Relaxed structures from a DFT study of H2O adsorbed on Rh(111)

They can include metastable forms and reference structures, such as a clean host or a free molecule. Learned potentials proposed many of the starting structures, and made any amorphous part.

A slab (H2ORh64), relaxed in rev-vdW-DF2 with the first 32 atoms held:
67
Lattice="10.7803 0 0 -5.3901 9.336 0 0 0 22.5" pbc="T T F"
Rh 0 1.556 6
Rh 2.695 1.556 6
Rh 5.39 1.556 6
Rh 8.085 1.556 6
Rh -1.347 3.89 6
Rh 1.347 3.89 6
Rh 4.043 3.89 6
Rh 6.738 3.89 6
Rh -2.695 6.224 6
Rh 0 6.224 6
Rh 2.695 6.224 6
Rh 5.39 6.224 6
Rh -4.043 8.558 6
Rh -1.348 8.558 6
Rh 1.348 8.558 6
Rh 4.043 8.558 6
Rh 1.347 0.778 8.2
Rh 4.043 0.778 8.2
Rh 6.738 0.778 8.2
Rh 9.433 0.778 8.2
Rh 0 3.112 8.2
Rh 2.695 3.112 8.2
Rh 5.39 3.112 8.2
Rh 8.085 3.112 8.2
Rh -1.347 5.446 8.2
Rh 1.347 5.446 8.2
Rh 4.043 5.446 8.2
Rh 6.738 5.446 8.2
Rh -2.695 7.78 8.2
Rh 0 7.78 8.2
Rh 2.695 7.78 8.2
Rh 5.39 7.78 8.2
Rh 2.691 0.004 10.364
Rh 5.384 0.009 10.381
Rh 8.077 0.005 10.365
Rh 10.774 0.003 10.366
Rh 1.343 2.338 10.362
Rh 4.041 2.334 10.38
Rh 6.723 2.332 10.385
Rh 9.425 2.337 10.365
Rh -0.005 4.671 10.366
Rh 2.69 4.67 10.362
Rh 5.384 4.669 10.365
Rh 8.079 4.67 10.364
Rh -1.352 7.005 10.362
Rh 1.341 7.006 10.363
Rh 4.037 7.006 10.366
Rh 6.731 7.006 10.366
Rh -0.006 1.561 12.53
Rh 2.671 1.559 12.528
Rh 8.094 1.559 12.528
Rh -1.354 3.896 12.532
Rh 1.338 3.896 12.532
Rh 4.027 3.91 12.528
Rh 6.736 3.906 12.526
Rh -2.702 6.23 12.532
Rh -0.008 6.228 12.533
Rh 2.686 6.228 12.53
Rh 5.383 6.23 12.532
Rh 1.349 8.549 12.528
Rh -4.05 8.562 12.533
Rh -1.362 8.553 12.526
Rh 4.036 8.562 12.533
Rh 5.39 1.563 12.594
O 5.316 1.542 14.865
H 4.445 1.953 15.045
H 5.197 0.589 15.059
